Relaxed surfaces of Al2Mo3O12 (R-3)

Miller indices refer to the conventional cell with roughly a = 9.1 Å, c = 22.8 Å. A slab's termination, or an adsorbate's site, needn't be the most stable one. Unless it was free, the lattice is the bulk crystal's, which may come from another functional.

A (01-12) slab (8 Al, 12 Mo and 48 O atoms), relaxed in r2SCAN:
68
Lattice="8.9514 0 0 0 9.306 0 0 0 27.6681" pbc="T T F"
O 3.629 1.84 7.262
O 0.52 6.237 7.415
O 3.116 6.254 8.617
Mo 3.089 1.23 8.735
Mo 1.386 5.805 8.795
O 3.475 8.786 8.845
O 1.31 1.472 8.894
O 1.214 4.036 9.099
O 7.59 3.816 9.328
O 7.775 1.266 9.438
Al 4.363 7.298 9.393
O 5.947 8.296 9.395
Al 0.091 2.644 9.497
O 5.442 5.767 9.454
O 3.967 2.059 10.053
O 0.718 6.671 10.203
Mo 6.925 0.065 10.409
Mo 6.499 4.721 10.392
O 3.976 7.36 11.174
O 0.293 2.693 11.305
O 8.069 8.423 11.34
O 5.583 3.624 11.422
O 7.471 5.754 11.424
O 5.867 0.9 11.542
Al 4.46 2.166 11.833
Al 8.95 6.855 11.886
O 2.997 3.297 12.238
O 3.335 0.657 12.269
Mo 1.278 3.55 12.522
O 0.917 5.265 12.465
O 1.472 7.843 12.521
Mo 3.181 8.23 12.511
O 5.018 2.246 13.642
O 8.134 7.061 13.573
O 3.933 7.756 14.026
O 0.817 2.941 14.095
O 7.479 2.159 15.148
Mo 7.673 6.451 15.146
Mo 5.771 1.771 15.157
O 8.034 4.736 15.203
O 5.617 0.039 15.399
O 5.955 6.705 15.431
Al 0.002 3.147 15.783
Al 4.492 7.836 15.835
O 3.084 9.102 16.127
O 1.48 4.247 16.244
O 3.369 6.378 16.246
O 0.882 1.578 16.329
O 8.658 7.309 16.363
O 4.976 2.641 16.494
Mo 2.027 0.63 17.259
Mo 2.453 5.281 17.276
O 8.234 3.331 17.465
O 4.985 7.942 17.615
O 3.509 4.234 18.214
Al 8.861 7.358 18.171
O 1.176 8.735 18.23
O 3.004 1.706 18.273
Al 4.588 2.704 18.275
O 1.361 6.185 18.34
O 7.737 5.966 18.57
O 5.477 1.215 18.823
O 7.642 8.53 18.774
Mo 7.565 4.196 18.873
Mo 5.862 8.772 18.934
O 5.836 3.747 19.052
O 8.431 3.765 20.253
O 5.322 8.162 20.406
